Relaxed point defects in AgZn2AlSe4 (I-4)

Each is one defect in a periodic cell, named by the atoms that it adds and removes. Nearby atoms may have rearranged, and its site needn't be the most stable one. Unless it was free, the lattice is the bulk crystal's, which may come from another functional.

One interstitial H atom (Ag6Al6HSe24Zn12, charge +1), loosely relaxed in r2SCAN:
49
Lattice="2.8655 -8.5965 -5.7613 2.8655 8.5965 -5.7613 8.5965 -2.8655 5.7613" pbc="T T T"
H 6.507 -0.561 -10.601
Zn 5.605 -2.937 -8.531
Se 7.136 -4.375 -7.26
Se 4.349 -1.282 -7.258
Se 10.105 -1.312 -7.253
Se 7.137 1.365 -7.25
Se 4.331 4.409 -7.292
Ag 8.604 -2.835 -5.753
Ag 2.877 2.868 -5.766
Zn 5.756 -5.684 -5.715
Zn 5.761 0.02 -5.729
Se 4.409 1.414 -4.251
Se 10.129 1.421 -4.25
Se 7.1 -7.087 -4.233
Se 4.412 -4.293 -4.244
Se 10.139 -4.31 -4.241
Se 7.085 -1.367 -4.234
Se 12.803 -1.344 -4.187
Se 7.033 4.393 -4.241
Se 4.526 7.032 -4.113
Zn 2.921 -5.681 -2.868
Zn 8.626 -5.692 -2.853
Al 5.76 -2.839 -2.878
Al 11.45 -2.849 -2.863
Zn 2.882 0.007 -2.91
Zn 8.598 0.035 -2.872
Al 5.724 2.884 -2.883
Al 5.832 -8.481 -2.78
Se 10.008 -7.252 -1.511
Se 7.215 -4.172 -1.51
Se 4.294 -1.483 -1.527
Se 9.991 -1.505 -1.517
Se 1.543 1.598 -1.539
Se 7.202 1.571 -1.52
Se 9.96 4.166 -1.548
Ag 11.094 -11.08 -0.388
Zn 2.934 -2.892 -0.126
Zn 8.617 -8.551 0.028
Ag 5.732 -5.67 0.017
Ag 11.464 -5.704 -0.016
Zn 8.607 -2.842 -0.01
Ag 5.765 0.033 0.01
Zn 8.572 2.883 0.017
Se 9.938 -4.229 1.509
Se 7.285 -1.456 1.515
Se 9.927 1.483 1.493
Al 8.618 -5.712 2.848
Zn 5.739 -2.836 2.854
Al 8.604 0.025 2.871

One interstitial H atom (Ag6Al6HSe24Zn12, charge -1), loosely relaxed in r2SCAN:
49
Lattice="2.8655 -8.5965 -5.7613 2.8655 8.5965 -5.7613 8.5965 -2.8655 5.7613" pbc="T T T"
Zn 5.722 -2.833 -8.629
Zn 5.873 2.802 -8.54
Se 7.296 1.19 -7.396
Se 7.138 -4.378 -7.282
Se 4.371 4.401 -7.303
Se 4.363 -1.307 -7.221
Se 10.071 -1.338 -6.959
Zn 5.848 0.078 -5.818
Ag 8.564 2.799 -5.835
Zn 5.771 -5.68 -5.714
Ag 2.886 -2.831 -5.703
Ag 2.906 2.906 -5.738
Zn 5.68 5.712 -5.709
Ag 8.517 -2.95 -5.609
Se 4.439 1.391 -4.252
Se 7.057 4.289 -4.277
Se 4.315 7.117 -4.277
Se 7.154 -7.001 -4.223
Se 4.431 -4.299 -4.198
Se 10.201 -4.328 -4.181
Se 12.868 -1.367 -4.173
Se 7.061 -1.337 -4.18
Se 10.158 1.458 -4.208
Al 6.143 -8.938 -3.131
Zn 2.909 0.024 -2.853
Zn 8.643 0.042 -2.859
Al 5.745 2.872 -2.88
Zn 8.639 -5.67 -2.815
Al 5.741 -2.818 -2.826
Al 11.515 -2.833 -2.837
Al 11.457 2.928 -2.815
Se 9.923 4.31 -1.617
Se 10.019 -7.243 -1.462
Se 7.223 -4.143 -1.457
Se 4.247 -1.523 -1.466
Se 10.022 -1.509 -1.49
Se 1.52 1.584 -1.485
Se 7.257 1.596 -1.512
Ag 5.748 0.094 -0.045
Zn 8.675 2.962 -0.027
Zn 8.67 -8.544 0.127
Zn 8.627 -2.819 0.05
Se 7.326 -1.367 1.513
Se 9.944 1.512 1.524
Se 9.946 -4.217 1.563
H 4.302 -1.311 1.78
Zn 5.432 -2.502 2.699
Al 8.636 0.048 2.916
Ag 8.543 -2.845 5.689

One interstitial H atom (Ag12Al12HSe48Zn24, atomic moments summing to 0.7 μB), relaxed in r2SCAN:
97
Lattice="-8.5965 -8.5965 -5.7613 8.5965 -8.5965 -5.7613 5.731 -5.731 11.5225" pbc="T T T"
Zn 0.011 -14.32 -8.662
Se 1.381 -15.903 -7.319
Se -1.381 -12.791 -7.276
Se 4.2 -12.904 -7.154
Zn 5.677 -11.51 -5.756
Zn -0.054 -11.344 -5.818
Ag 2.583 -14.402 -5.523
H 1.405 -15.195 -4.373
Se -7.061 -10.091 -4.262
Se 4.419 -10.027 -4.255
Se 4.436 -15.816 -4.248
Se 7.058 -12.857 -4.247
Se 1.309 -12.562 -4.196
Se -1.368 -10.034 -4.234
Se -4.411 -7.123 -4.243
Se 1.317 -7.11 -4.247
Se 7.079 -7.119 -4.247
Al 0.195 -14.442 -3.094
Zn 2.89 -17.206 -2.868
Al 5.741 -14.327 -2.878
Zn -2.813 -11.518 -2.851
Zn 8.607 -11.48 -2.887
Al -5.714 -8.634 -2.899
Al -0.009 -8.577 -2.88
Al 5.753 -8.582 -2.879
Zn 2.876 -5.734 -2.897
Zn 2.933 -11.332 -2.815
Zn -2.92 -5.733 -2.835
Se -1.378 -13.11 -1.639
Se 4.279 -18.757 -1.532
Se 1.504 -15.695 -1.493
Se 7.207 -15.67 -1.518
Se 4.246 -12.999 -1.529
Se -4.24 -9.954 -1.522
Se 7.201 -9.955 -1.536
Se 1.446 -9.892 -1.477
Se -1.486 -7.261 -1.51
Se 4.254 -7.271 -1.522
Se 1.48 -4.206 -1.528
Zn -2.79 -14.316 -0.069
Ag -0.061 -11.524 -0.07
Zn 2.88 -20.07 -0.012
Ag 5.716 -17.192 -0.008
Zn 8.61 -14.356 0.009
Zn 2.862 -14.324 0.002
Ag -5.723 -11.468 0.016
Ag 5.722 -11.463 0.008
Zn -2.85 -8.622 -0.008
Zn 2.856 -8.574 0.021
Zn 8.57 -8.628 -0.01
Ag 0 -5.728 -0.005
Ag 5.712 -5.718 -0.009
Zn 2.88 -2.885 -0.008
Ag -0.024 -0.031 -0.022
Se 1.547 -18.674 1.501
Se 7.266 -18.66 1.508
Se 9.925 -15.759 1.544
Se 4.195 -15.712 1.515
Se -4.166 -12.967 1.485
Se 1.516 -12.932 1.5
Se 7.279 -12.933 1.501
Se -1.519 -10.016 1.503
Se 4.179 -9.993 1.516
Se 9.929 -9.981 1.52
Se 1.53 -7.191 1.528
Se 7.216 -7.249 1.475
Se 4.196 -4.259 1.532
Al 2.871 -17.2 2.87
Al 8.583 -17.221 2.915
Zn 0.005 -14.343 2.861
Zn 5.722 -14.298 2.855
Zn 11.475 -14.337 2.858
Al -2.855 -11.491 2.859
Al 2.844 -11.467 2.87
Al 8.603 -11.462 2.876
Zn 0.003 -8.608 2.868
Zn 5.722 -8.611 2.879
Al 2.872 -5.736 2.893
Se 1.394 -15.875 4.231
Se 7.12 -15.819 4.214
Se -1.392 -12.821 4.237
Se 4.328 -12.785 4.233
Se 10.084 -12.798 4.228
Se 1.38 -10.139 4.243
Se 7.111 -10.143 4.245
Se 4.346 -7.07 4.248
Se 1.396 -4.41 4.258
Ag 2.84 -14.313 5.74
Ag 2.865 -8.598 5.747
Ag 8.583 -14.304 5.761
Zn -0.014 -11.475 5.751
Zn 5.699 -11.451 5.77
Ag 8.581 -8.602 5.76
Se 4.358 -10.082 7.308
Se 7.047 -7.137 7.28
Al 5.716 -8.608 8.646
Se 4.21 -7.313 10.012
